Relaxed structures from a DFT study of O on C's site at the Si core of the basal 30° Shockley partial in SiC (P63mc)

They can include metastable forms and reference structures, such as a clean host or a free molecule. Learned potentials proposed many of the starting structures, and made any amorphous part.

The defect in the perfect supercell (C447OSi448), relaxed in r2SCAN:
896
Lattice="18.6574 -20.1532 -1.5388 18.6574 20.1532 1.5388 0 0 12.3107" pbc="T T T"
Si 17.76 -17.609 -0.02
C 17.756 -15.719 -0.005
Si 15.983 -15.106 -0.008
Si 21.316 -15.118 -0.002
C 15.987 -13.22 -0.006
C 21.321 -13.229 -0.002
Si 14.211 -12.592 -0.005
Si 19.543 -12.596 -0.005
Si 24.874 -12.6 -0.001
C 14.213 -10.698 -0.003
C 19.545 -10.701 -0.003
C 24.876 -10.705 -0.001
Si 10.661 -10.078 -0.001
Si 15.991 -10.076 -0.003
Si 21.322 -10.079 -0.002
Si 26.652 -10.079 -0.001
C 10.663 -8.19 0
C 15.993 -8.187 -0.002
C 21.323 -8.19 -0.002
C 26.653 -8.19 -0.001
Si 7.113 -7.563 0.002
Si 12.44 -7.558 0
Si 17.77 -7.557 -0.002
Si 23.1 -7.559 -0.002
Si 28.43 -7.558 -0.001
C 7.117 -5.669 0.003
C 12.442 -5.663 0.001
C 17.77 -5.662 -0.001
C 23.1 -5.664 -0.002
C 28.43 -5.663 -0.002
Si 5.342 -5.05 0.005
Si 10.666 -5.041 0.002
Si 15.994 -5.039 0
Si 21.323 -5.04 -0.002
Si 26.653 -5.04 -0.002
Si 31.983 -5.037 -0.002
C 5.347 -3.161 0.008
C 10.667 -3.152 0.003
C 15.994 -3.15 0
C 21.323 -3.151 -0.002
C 26.652 -3.151 -0.003
C 31.981 -3.148 -0.005
Si 3.572 -2.549 0.004
Si 8.891 -2.522 0.004
Si 14.218 -2.519 0.001
Si 19.546 -2.519 -0.001
Si 24.875 -2.52 -0.003
Si 30.203 -2.518 -0.005
C 3.551 -0.652 0.023
C 8.89 -0.627 0.004
C 14.217 -0.624 0.002
C 19.545 -0.625 0
C 24.873 -0.625 -0.003
C 30.195 -0.624 -0.007
C 35.434 -0.617 -0.043
Si 5.339 -0.01 0.012
Si 10.666 -0.002 0.003
Si 15.993 0 0.001
Si 21.322 -0.001 -0.001
Si 37.157 0.122 0.068
C 18.661 -18.254 1.511
Si 20.427 -17.64 1.543
C 15.098 -15.737 1.53
C 20.432 -15.746 1.533
Si 18.652 -15.114 1.531
C 13.324 -13.225 1.534
C 18.657 -13.225 1.534
C 23.985 -13.234 1.536
Si 16.879 -12.594 1.533
Si 22.209 -12.599 1.536
C 11.549 -10.701 1.537
C 16.88 -10.699 1.535
C 22.211 -10.703 1.536
Si 13.326 -10.077 1.537
Si 18.657 -10.077 1.536
Si 23.987 -10.08 1.537
C 7.999 -8.193 1.541
C 13.328 -8.188 1.538
C 18.658 -8.188 1.537
C 23.988 -8.191 1.537
C 29.319 -8.189 1.538
Si 9.776 -7.56 1.54
Si 15.105 -7.557 1.538
Si 20.435 -7.558 1.537
Si 25.765 -7.559 1.537
C 9.779 -5.666 1.541
C 15.106 -5.662 1.538
C 20.435 -5.663 1.537
C 25.765 -5.664 1.537
C 31.095 -5.662 1.537
Si 8.004 -5.045 1.543
Si 13.33 -5.039 1.54
Si 18.658 -5.039 1.537
Si 23.988 -5.04 1.537
Si 29.318 -5.039 1.537
C 8.007 -3.156 1.545
C 13.33 -3.151 1.54
C 18.658 -3.15 1.538
C 23.987 -3.152 1.536
C 29.317 -3.15 1.535
Si 6.234 -2.527 1.549
Si 11.554 -2.52 1.542
Si 16.882 -2.519 1.539
Si 22.211 -2.52 1.537
Si 27.54 -2.52 1.536
Si 32.865 -2.516 1.535
C 6.234 -0.631 1.55
C 11.553 -0.625 1.542
C 16.881 -0.624 1.54
C 22.209 -0.625 1.537
C 27.536 -0.625 1.535
C 32.846 -0.622 1.532
Si 8.007 -0.004 1.544
Si 13.329 -0.001 1.541
Si 18.657 -0.001 1.539
Si 23.986 -0.001 1.536
Si 29.312 -0.001 1.533
Si 34.618 -0.001 1.518
C 2.63 1.821 1.545
C 7.998 1.885 1.543
C 13.327 1.888 1.54
C 18.657 1.888 1.539
C 23.985 1.887 1.536
C 29.314 1.888 1.533
C 34.643 1.892 1.526
Si 4.432 2.494 1.544
Si 9.775 2.518 1.541
Si 15.104 2.519 1.54
Si 20.433 2.519 1.538
Si 25.762 2.518 1.535
Si 31.091 2.52 1.53
C 4.43 4.393 1.54
C 9.772 4.413 1.54
C 15.103 4.414 1.54
C 20.433 4.414 1.538
C 25.763 4.413 1.536
C 31.092 4.415 1.532
Si 7.995 5.036 1.54
Si 13.326 5.038 1.54
Si 18.657 5.038 1.539
Si 23.986 5.036 1.537
Si 29.316 5.037 1.534
C 7.995 6.924 1.539
C 13.326 6.927 1.54
C 18.657 6.927 1.54
C 23.987 6.925 1.538
C 29.316 6.926 1.536
Si 11.549 7.557 1.539
Si 16.88 7.558 1.54
Si 22.21 7.556 1.539
Si 27.541 7.556 1.537
C 11.55 9.452 1.539
C 16.881 9.453 1.54
C 22.212 9.45 1.54
C 27.542 9.45 1.538
Si 13.326 10.077 1.539
Si 18.657 10.076 1.541
Si 23.99 10.071 1.539
C 13.327 11.965 1.539
C 18.659 11.965 1.543
C 23.993 11.958 1.539
Si 15.103 12.598 1.54
Si 20.435 12.592 1.542
C 15.103 14.492 1.539
C 20.439 14.488 1.547
Si 16.871 17.658 1.544
Si 2.792 -0.058 1.602
Si 18.665 15.127 1.558
C 18.678 17.05 1.587
O 1.35 -0.991 1.96
Si 37.287 0.017 2.913
C 35.528 -0.642 3.043
Si 17.772 -17.642 3.061
C 17.766 -15.742 3.068
Si 15.989 -15.116 3.068
Si 21.32 -15.119 3.075
C 15.99 -13.226 3.072
C 21.321 -13.23 3.074
Si 14.214 -12.595 3.073
Si 19.544 -12.595 3.073
Si 24.874 -12.6 3.076
C 14.215 -10.7 3.075
C 19.546 -10.701 3.074
C 24.876 -10.705 3.076
Si 10.662 -10.079 3.077
Si 15.992 -10.077 3.075
Si 21.322 -10.079 3.075
Si 26.653 -10.079 3.077
C 10.663 -8.19 3.079
C 15.993 -8.188 3.076
C 21.323 -8.19 3.076
C 26.653 -8.191 3.076
Si 7.114 -7.564 3.081
Si 12.44 -7.558 3.077
Si 17.77 -7.557 3.076
Si 23.1 -7.559 3.076
Si 28.43 -7.558 3.077
C 7.119 -5.671 3.083
C 12.442 -5.663 3.079
C 17.77 -5.662 3.076
C 23.1 -5.664 3.076
C 28.43 -5.664 3.076
Si 5.346 -5.052 3.086
Si 10.666 -5.041 3.08
Si 15.994 -5.039 3.077
Si 21.323 -5.04 3.076
Si 26.653 -5.04 3.075
Si 31.983 -5.038 3.077
C 5.358 -3.165 3.091
C 10.668 -3.152 3.082
C 15.994 -3.15 3.078
C 21.323 -3.151 3.076
C 26.652 -3.152 3.075
C 31.982 -3.151 3.075
Si 3.592 -2.539 3.101
Si 8.893 -2.522 3.085
Si 14.218 -2.519 3.079
Si 19.546 -2.519 3.077
Si 24.875 -2.52 3.075
Si 30.204 -2.519 3.074
C 3.64 -0.638 3.129
C 8.892 -0.627 3.086
C 14.217 -0.624 3.08
C 19.545 -0.625 3.077
C 24.873 -0.626 3.075
C 30.198 -0.624 3.074
Si 5.383 -0.003 3.109
Si 10.667 -0.002 3.082
Si 15.993 0 3.079
Si 21.321 -0.001 3.076
Si 26.649 -0.001 3.074
Si 31.973 0.001 3.071
C 5.337 1.884 3.084
C 10.663 1.887 3.081
C 15.992 1.889 3.079
C 21.321 1.888 3.076
C 26.65 1.887 3.074
C 31.979 1.89 3.069
Si 7.112 2.52 3.081
Si 12.439 2.519 3.08
Si 17.769 2.519 3.078
Si 23.098 2.518 3.075
Si 28.427 2.519 3.072
Si 33.757 2.52 3.065
C 7.107 4.412 3.079
C 12.438 4.414 3.079
C 17.768 4.414 3.078
C 23.098 4.413 3.076
C 28.427 4.414 3.073
Si 5.326 5.029 3.078
Si 10.661 5.037 3.079
Si 15.992 5.038 3.078
Si 21.321 5.037 3.077
Si 26.651 5.036 3.074
Si 31.98 5.039 3.071
C 10.661 6.926 3.078
C 15.991 6.927 3.079
C 21.322 6.926 3.078
C 26.652 6.925 3.076
Si 8.883 7.556 3.078
Si 14.214 7.558 3.079
Si 19.545 7.557 3.079
Si 24.876 7.555 3.077
Si 30.205 7.557 3.075
C 24.877 9.449 3.079
C 8.884 9.45 3.077
C 14.215 9.453 3.078
C 19.546 9.452 3.08
Si 10.661 10.075 3.077
Si 15.992 10.076 3.079
Si 21.324 10.072 3.08
Si 26.654 10.072 3.078
C 15.992 11.966 3.079
C 21.327 11.961 3.081
Si 12.438 12.596 3.077
Si 17.769 12.595 3.081
Si 23.111 12.58 3.082
C 17.77 14.491 3.085
C 23.123 14.467 3.085
Si 15.989 15.115 3.077
Si 21.353 15.071 3.085
C 21.384 16.942 3.09
C 15.988 17.001 3.074
Si 19.631 17.514 3.14
C 18.656 -18.263 4.604
Si 20.432 -17.636 4.615
C 15.1 -15.739 4.606
C 20.432 -15.741 4.614
Si 18.654 -15.116 4.607
C 13.325 -13.226 4.611
C 18.656 -13.226 4.61
C 23.987 -13.23 4.616
Si 16.879 -12.595 4.61
Si 22.209 -12.598 4.614
C 11.55 -10.701 4.615
C 16.88 -10.7 4.613
C 22.211 -10.703 4.614
Si 13.327 -10.077 4.614
Si 18.657 -10.076 4.613
Si 23.987 -10.08 4.615
C 7.999 -8.192 4.62
C 13.328 -8.188 4.616
C 18.658 -8.188 4.614
C 23.988 -8.191 4.615
C 29.319 -8.189 4.616
Si 9.776 -7.56 4.618
Si 15.105 -7.557 4.615
Si 20.435 -7.558 4.614
Si 25.765 -7.559 4.615
C 9.779 -5.665 4.62
C 15.106 -5.662 4.616
C 20.435 -5.663 4.615
C 25.765 -5.664 4.614
C 31.096 -5.663 4.616
Si 8.004 -5.043 4.622
Si 13.33 -5.039 4.617
Si 18.658 -5.039 4.615
Si 23.988 -5.04 4.614
Si 29.318 -5.039 4.615
C 8.009 -3.155 4.625
C 13.33 -3.15 4.619
C 18.658 -3.15 4.616
C 23.987 -3.152 4.614
C 29.317 -3.151 4.613
Si 6.236 -2.525 4.631
Si 11.555 -2.52 4.621
Si 16.882 -2.519 4.617
Si 22.21 -2.52 4.615
Si 27.54 -2.52 4.613
Si 32.874 -2.518 4.611
C 0.871 -0.604 4.562
C 6.248 -0.63 4.643
C 11.553 -0.625 4.622
C 16.881 -0.624 4.617
C 22.209 -0.625 4.615
C 27.537 -0.625 4.613
C 32.873 -0.623 4.604
Si 2.663 -0.005 4.624
Si 8.014 -0.002 4.631
Si 13.329 -0.001 4.619
Si 18.657 -0.001 4.616
Si 23.985 -0.002 4.614
Si 29.313 -0.001 4.611
Si 34.658 -0.004 4.597
C 2.667 1.885 4.617
C 7.999 1.887 4.621
C 13.327 1.888 4.619
C 18.657 1.888 4.616
C 23.985 1.887 4.614
C 29.314 1.888 4.61
C 34.651 1.885 4.599
Si 4.442 2.515 4.622
Si 9.775 2.519 4.62
Si 15.104 2.52 4.618
Si 20.433 2.519 4.616
Si 25.762 2.518 4.612
Si 31.091 2.52 4.607
C 4.441 4.409 4.618
C 9.773 4.413 4.618
C 15.103 4.414 4.617
C 20.433 4.414 4.616
C 25.762 4.413 4.613
C 31.091 4.415 4.609
Si 7.995 5.036 4.618
Si 13.326 5.038 4.618
Si 18.657 5.038 4.617
Si 23.986 5.036 4.615
Si 29.316 5.037 4.611
C 7.995 6.924 4.617
C 13.326 6.927 4.617
C 18.657 6.927 4.618
C 23.987 6.925 4.616
C 29.317 6.926 4.613
Si 11.549 7.557 4.617
Si 16.88 7.558 4.618
Si 22.21 7.555 4.617
Si 27.541 7.556 4.615
C 22.212 9.45 4.619
C 11.549 9.452 4.617
C 16.88 9.452 4.618
C 27.542 9.45 4.617
Si 13.326 10.076 4.617
Si 18.657 10.075 4.619
Si 23.99 10.07 4.62
C 13.327 11.965 4.617
C 18.658 11.964 4.62
C 23.993 11.957 4.623
Si 15.104 12.596 4.618
Si 20.437 12.587 4.623
C 15.104 14.491 4.617
C 20.441 14.48 4.623
Si 18.659 15.097 4.628
C 18.662 16.988 4.628
Si 16.878 17.626 4.606
Si 17.765 -17.632 6.141
C 17.765 -15.736 6.144
Si 15.988 -15.113 6.145
C 15.99 -13.224 6.149
Si 19.545 -12.593 6.149
C 30.204 -0.624 6.148
C 35.538 -0.622 6.141
Si 0.001 0.003 6.13
Si 31.983 0 6.144
C 31.981 1.889 6.144
Si 28.425 2.519 6.148
Si 33.759 2.518 6.14
C 28.426 4.414 6.15
Si 31.981 5.038 6.147
Si 21.319 -15.117 6.154
C 21.321 -13.228 6.152
Si 14.213 -12.594 6.15
Si 24.875 -12.598 6.155
C 14.215 -10.699 6.153
C 19.546 -10.699 6.151
C 24.876 -10.704 6.154
Si 10.662 -10.078 6.155
Si 15.992 -10.076 6.152
Si 21.323 -10.078 6.152
Si 26.653 -10.079 6.155
C 10.663 -8.189 6.156
C 15.993 -8.187 6.153
C 21.323 -8.189 6.153
C 26.653 -8.19 6.154
Si 7.11 -7.56 6.158
Si 12.44 -7.558 6.155
Si 17.77 -7.557 6.153
Si 23.1 -7.559 6.154
Si 28.43 -7.558 6.154
C 7.111 -5.665 6.159
C 12.442 -5.663 6.157
C 17.77 -5.662 6.154
C 23.1 -5.664 6.153
C 28.43 -5.664 6.153
Si 5.334 -5.041 6.161
Si 10.666 -5.04 6.158
Si 15.994 -5.039 6.155
Si 21.323 -5.04 6.154
Si 26.653 -5.04 6.153
Si 31.984 -5.038 6.154
C 5.334 -3.152 6.164
C 10.667 -3.152 6.16
C 21.323 -3.151 6.154
C 26.651 -3.152 6.152
C 15.994 -3.15 6.156
C 31.985 -3.149 6.151
Si 3.556 -2.518 6.166
Si 8.892 -2.521 6.164
Si 14.218 -2.519 6.157
Si 19.546 -2.519 6.154
Si 24.875 -2.52 6.153
Si 30.206 -2.519 6.151
C 3.551 -0.625 6.169
C 8.894 -0.626 6.169
C 14.217 -0.624 6.158
C 19.545 -0.625 6.155
C 24.872 -0.626 6.152
Si 5.332 -0.003 6.167
Si 10.668 -0.001 6.163
Si 15.993 0 6.157
Si 21.321 -0.001 6.154
Si 26.648 -0.001 6.151
C 5.331 1.885 6.161
C 10.663 1.888 6.159
C 15.992 1.889 6.156
C 21.321 1.888 6.154
C 26.649 1.888 6.151
Si 7.107 2.517 6.16
Si 12.439 2.519 6.158
Si 17.769 2.519 6.156
Si 23.098 2.518 6.153
C 7.106 4.412 6.157
C 12.438 4.414 6.157
C 17.768 4.414 6.156
C 23.098 4.413 6.154
Si 5.329 5.035 6.157
Si 10.661 5.037 6.157
Si 15.992 5.038 6.156
Si 21.321 5.037 6.155
Si 26.651 5.037 6.152
C 10.66 6.926 6.156
C 15.991 6.927 6.157
C 21.322 6.926 6.156
C 26.652 6.925 6.154
Si 8.883 7.556 6.156
Si 14.214 7.558 6.156
Si 19.545 7.557 6.157
Si 24.876 7.555 6.155
Si 30.206 7.557 6.152
C 24.877 9.449 6.158
C 8.884 9.45 6.155
C 14.215 9.453 6.156
C 19.546 9.452 6.158
Si 10.661 10.075 6.155
Si 15.992 10.076 6.157
Si 21.324 10.073 6.159
Si 26.654 10.073 6.157
C 15.992 11.965 6.157
C 21.325 11.961 6.161
Si 12.438 12.596 6.155
Si 17.77 12.594 6.161
Si 23.102 12.591 6.16
C 17.77 14.488 6.165
C 23.104 14.487 6.161
Si 15.992 15.114 6.157
Si 21.327 15.112 6.162
C 15.996 17.002 6.152
C 21.328 17.003 6.162
Si 19.55 17.654 6.159
Si 18.645 -20.142 7.721
C 18.648 -18.254 7.683
Si 20.425 -17.633 7.695
C 15.094 -15.732 7.681
C 20.428 -15.737 7.694
Si 18.65 -15.104 7.681
C 13.323 -13.224 7.689
C 18.656 -13.218 7.685
C 23.986 -13.23 7.694
Si 16.878 -12.591 7.688
Si 22.209 -12.598 7.692
C 11.549 -10.7 7.693
C 16.879 -10.697 7.69
C 22.21 -10.703 7.692
Si 13.326 -10.076 7.692
Si 18.657 -10.076 7.69
Si 23.987 -10.08 7.693
C 7.998 -8.19 7.696
C 13.328 -8.187 7.693
C 18.658 -8.188 7.692
C 23.988 -8.191 7.693
C 29.319 -8.189 7.694
Si 9.775 -7.558 7.695
Si 15.105 -7.557 7.693
Si 20.435 -7.558 7.692
Si 25.765 -7.559 7.693
C 9.776 -5.663 7.696
C 15.106 -5.662 7.694
C 20.435 -5.663 7.693
C 25.765 -5.664 7.692
C 31.096 -5.662 7.693
Si 7.999 -5.04 7.698
Si 13.33 -5.039 7.695
Si 18.659 -5.039 7.693
Si 23.988 -5.04 7.692
Si 29.318 -5.039 7.692
C 7.999 -3.151 7.7
C 13.331 -3.15 7.696
C 18.658 -3.15 7.693
C 23.987 -3.152 7.692
C 29.317 -3.151 7.689
Si 6.221 -2.521 7.703
Si 11.555 -2.52 7.698
Si 16.882 -2.519 7.694
Si 22.21 -2.52 7.692
Si 27.54 -2.52 7.69
Si 32.873 -2.516 7.689
C 0.88 -0.616 7.699
C 6.216 -0.626 7.709
C 11.554 -0.625 7.7
C 16.881 -0.624 7.695
C 22.209 -0.625 7.693
C 27.535 -0.625 7.688
C 32.868 -0.622 7.683
Si 2.657 0 7.708
Si 7.996 -0.003 7.703
Si 13.33 -0.001 7.698
Si 18.658 -0.001 7.694
Si 23.985 -0.002 7.691
Si 29.31 0 7.684
Si 34.648 0.003 7.68
C 2.662 1.889 7.698
C 7.995 1.886 7.699
C 13.327 1.888 7.697
C 18.657 1.888 7.694
C 23.985 1.887 7.691
C 29.312 1.889 7.685
C 34.644 1.892 7.68
Si 4.438 2.517 7.698
Si 9.772 2.518 7.698
Si 15.104 2.52 7.696
Si 20.433 2.519 7.693
Si 25.762 2.518 7.69
Si 31.089 2.521 7.682
C 4.439 4.412 7.695
C 9.772 4.413 7.696
C 15.103 4.414 7.695
C 20.433 4.414 7.694
C 25.762 4.413 7.691
C 31.09 4.416 7.685
Si 7.994 5.035 7.696
Si 13.326 5.038 7.696
Si 18.657 5.038 7.695
Si 23.986 5.036 7.692
Si 29.315 5.038 7.688
C 7.995 6.924 7.695
C 13.326 6.927 7.695
C 18.657 6.927 7.696
C 23.986 6.925 7.694
C 29.316 6.927 7.691
Si 11.549 7.557 7.695
Si 16.88 7.558 7.696
Si 22.21 7.556 7.695
Si 27.54 7.556 7.692
C 11.55 9.452 7.694
C 16.881 9.453 7.696
C 22.211 9.451 7.697
C 27.542 9.451 7.695
Si 13.326 10.076 7.695
Si 18.657 10.077 7.697
Si 23.989 10.074 7.696
C 13.327 11.965 7.694
C 18.659 11.966 7.699
C 23.99 11.963 7.698
Si 15.104 12.597 7.696
Si 20.436 12.596 7.699
C 15.105 14.492 7.696
C 20.437 14.491 7.7
Si 18.662 15.121 7.701
C 18.663 17.011 7.699
Si 16.883 17.639 7.691
Si 17.745 -17.596 9.199
C 17.751 -15.707 9.208
Si 15.98 -15.101 9.219
Si 21.317 -15.118 9.234
C 15.984 -13.215 9.226
C 21.32 -13.229 9.231
Si 14.21 -12.59 9.228
Si 19.543 -12.594 9.228
Si 24.874 -12.6 9.234
C 14.213 -10.697 9.23
C 19.545 -10.699 9.229
C 24.875 -10.705 9.232
Si 10.661 -10.078 9.232
Si 15.991 -10.075 9.23
Si 21.322 -10.078 9.231
Si 26.652 -10.079 9.232
C 10.663 -8.189 9.233
C 15.993 -8.187 9.231
C 21.323 -8.189 9.231
C 26.653 -8.191 9.232
Si 7.11 -7.559 9.235
Si 12.44 -7.557 9.232
Si 17.77 -7.557 9.231
Si 23.1 -7.559 9.231
Si 28.43 -7.558 9.232
C 7.11 -5.664 9.237
C 12.441 -5.662 9.233
C 17.77 -5.662 9.232
C 23.1 -5.664 9.231
C 28.43 -5.664 9.231
Si 5.333 -5.04 9.239
Si 10.665 -5.04 9.235
Si 15.994 -5.039 9.233
Si 21.323 -5.04 9.231
Si 26.653 -5.04 9.23
Si 31.984 -5.037 9.231
C 5.331 -3.151 9.242
C 10.665 -3.151 9.236
C 15.994 -3.15 9.233
C 21.323 -3.151 9.231
C 26.652 -3.151 9.229
C 31.983 -3.149 9.228
Si 3.552 -2.518 9.244
Si 8.889 -2.521 9.238
Si 14.218 -2.519 9.235
Si 19.546 -2.519 9.232
Si 24.875 -2.52 9.23
Si 30.204 -2.518 9.227
C 8.885 -0.626 9.24
C 14.218 -0.624 9.236
C 19.545 -0.625 9.233
C 24.873 -0.626 9.23
C 30.192 -0.624 9.22
C 35.527 -0.617 9.223
Si 5.321 -0.003 9.246
Si 10.663 -0.002 9.238
Si 15.994 0 9.234
Si 21.322 -0.001 9.232
Si 26.649 -0.001 9.228
Si 31.965 0.002 9.215
C 5.326 1.885 9.24
C 10.661 1.887 9.237
C 15.992 1.889 9.234
C 21.321 1.888 9.232
C 26.649 1.887 9.228
C 31.973 1.892 9.219
Si 7.104 2.516 9.238
Si 12.438 2.519 9.235
Si 17.769 2.52 9.233
Si 23.098 2.518 9.231
Si 28.426 2.519 9.226
Si 33.748 2.527 9.216
C 7.105 4.411 9.235
C 12.437 4.414 9.235
C 17.768 4.414 9.233
C 23.098 4.413 9.231
C 28.427 4.414 9.227
Si 5.327 5.034 9.234
Si 10.66 5.037 9.235
Si 15.992 5.038 9.234
Si 21.321 5.037 9.232
Si 26.651 5.037 9.229
Si 31.977 5.041 9.224
C 10.66 6.925 9.234
C 15.992 6.928 9.234
C 21.321 6.926 9.234
C 26.651 6.926 9.231
Si 8.883 7.556 9.234
Si 14.215 7.558 9.234
Si 19.545 7.558 9.235
Si 24.875 7.556 9.233
Si 30.205 7.558 9.229
C 8.884 9.45 9.233
C 14.216 9.454 9.234
C 19.546 9.454 9.236
C 24.877 9.451 9.234
Si 10.661 10.075 9.233
Si 15.993 10.079 9.234
Si 21.323 10.076 9.236
Si 26.654 10.074 9.233
C 15.994 11.968 9.235
C 21.324 11.965 9.237
Si 12.438 12.596 9.233
Si 17.771 12.602 9.238
Si 23.101 12.595 9.237
C 17.773 14.499 9.241
C 23.101 14.49 9.239
Si 15.994 15.12 9.235
Si 21.325 15.117 9.239
C 15.994 17.007 9.232
C 21.323 17.005 9.242
Si 19.546 17.645 9.244
C 3.538 -0.624 9.258
C 18.614 -18.167 10.721
C 32.838 -0.619 10.748
Si 34.609 0.01 10.741
Si 20.406 -17.64 10.767
C 15.098 -15.732 10.762
C 20.429 -15.743 10.774
Si 18.646 -15.114 10.76
C 13.323 -13.224 10.767
C 18.655 -13.223 10.765
C 23.984 -13.234 10.773
Si 16.877 -12.592 10.766
Si 22.208 -12.599 10.77
C 11.549 -10.7 10.77
C 16.88 -10.698 10.768
C 22.21 -10.703 10.77
Si 13.325 -10.075 10.77
Si 18.657 -10.076 10.769
Si 23.987 -10.08 10.771
C 7.999 -8.191 10.772
C 13.327 -8.187 10.771
C 18.658 -8.188 10.77
C 23.988 -8.191 10.77
C 29.319 -8.189 10.771
Si 9.776 -7.559 10.772
Si 15.105 -7.557 10.77
Si 20.435 -7.558 10.77
Si 25.765 -7.559 10.77
C 9.777 -5.664 10.773
C 15.106 -5.662 10.771
C 20.435 -5.663 10.77
C 25.765 -5.664 10.77
C 31.095 -5.662 10.77
Si 8.002 -5.042 10.775
Si 13.329 -5.039 10.772
Si 18.659 -5.039 10.771
Si 23.988 -5.04 10.77
Si 29.318 -5.039 10.769
C 8.002 -3.153 10.776
C 13.33 -3.15 10.773
C 18.658 -3.15 10.771
C 23.987 -3.151 10.769
C 29.317 -3.15 10.767
Si 6.226 -2.525 10.777
Si 11.554 -2.52 10.775
Si 16.882 -2.519 10.772
Si 22.211 -2.52 10.77
Si 27.54 -2.52 10.768
Si 32.869 -2.512 10.766
C 0.855 -0.594 10.842
C 6.218 -0.631 10.782
C 11.553 -0.625 10.775
C 16.881 -0.624 10.773
C 22.209 -0.625 10.77
C 27.535 -0.625 10.767
Si 2.637 0.001 10.803
Si 7.997 -0.003 10.779
Si 13.329 -0.001 10.774
Si 18.658 -0.001 10.772
Si 23.986 -0.001 10.769
Si 29.311 -0.001 10.763
C 2.657 1.886 10.78
C 7.993 1.885 10.777
C 13.327 1.888 10.774
C 18.657 1.888 10.772
C 23.986 1.887 10.769
C 29.313 1.888 10.764
C 34.631 1.902 10.75
Si 4.434 2.514 10.777
Si 9.772 2.518 10.775
Si 15.104 2.52 10.773
Si 20.433 2.519 10.771
Si 25.762 2.518 10.768
Si 31.09 2.521 10.762
C 4.438 4.408 10.773
C 9.771 4.412 10.774
C 15.103 4.414 10.773
C 20.433 4.414 10.771
C 25.762 4.413 10.768
C 31.091 4.416 10.764
Si 7.993 5.035 10.774
Si 13.326 5.038 10.773
Si 18.657 5.038 10.772
Si 23.986 5.036 10.77
Si 29.315 5.038 10.766
C 7.994 6.923 10.773
C 13.326 6.927 10.773
C 18.657 6.927 10.773
C 23.987 6.925 10.771
C 29.316 6.927 10.768
Si 11.549 7.557 10.773
Si 16.88 7.559 10.773
Si 22.21 7.557 10.772
Si 27.54 7.556 10.77
C 11.55 9.452 10.772
C 16.881 9.454 10.773
C 22.211 9.452 10.774
C 27.542 9.451 10.771
Si 13.327 10.077 10.772
Si 18.657 10.079 10.775
Si 23.989 10.074 10.773
C 13.328 11.966 10.772
C 18.658 11.97 10.777
C 23.99 11.964 10.775
Si 15.105 12.599 10.773
Si 20.435 12.598 10.776
C 15.106 14.494 10.774
C 20.436 14.493 10.778
Si 18.662 15.128 10.782
C 18.661 17.019 10.792
Si 16.88 17.643 10.774
Si 26.649 -0.001 12.307
Si 31.969 0.002 12.298
C 5.325 1.877 12.316
C 10.662 1.887 12.313
C 15.992 1.888 12.311
C 21.321 1.888 12.309
C 26.65 1.887 12.306
C 31.976 1.891 12.301
Si 7.105 2.514 12.316
Si 12.439 2.519 12.312
Si 17.769 2.519 12.311
Si 23.098 2.518 12.308
Si 28.427 2.519 12.305
Si 33.753 2.525 12.296
C 7.103 4.409 12.314
C 12.438 4.414 12.312
C 17.768 4.414 12.311
C 23.098 4.413 12.309
C 28.427 4.414 12.305
Si 5.324 5.028 12.312
Si 10.66 5.037 12.312
Si 15.992 5.038 12.311
Si 21.321 5.037 12.31
Si 26.651 5.036 12.307
Si 31.979 5.04 12.303
C 10.661 6.926 12.311
C 15.992 6.927 12.312
C 21.322 6.926 12.311
C 26.652 6.925 12.309
Si 8.883 7.556 12.311
Si 14.215 7.559 12.312
Si 19.545 7.558 12.312
Si 24.876 7.555 12.31
Si 30.205 7.558 12.307
C 24.877 9.449 12.311
C 8.884 9.45 12.31
C 14.216 9.454 12.311
C 19.546 9.453 12.313
Si 10.661 10.075 12.31
Si 15.993 10.079 12.312
Si 21.323 10.075 12.312
Si 26.654 10.073 12.31
C 15.995 11.97 12.313
C 21.324 11.964 12.314
Si 12.438 12.597 12.31
Si 17.772 12.604 12.318
Si 23.102 12.593 12.314
C 17.775 14.508 12.325
C 23.102 14.489 12.317
Si 15.992 15.122 12.314
Si 21.324 15.114 12.316
C 15.995 17.008 12.313
C 21.321 17.005 12.322
Si 19.545 17.667 12.34
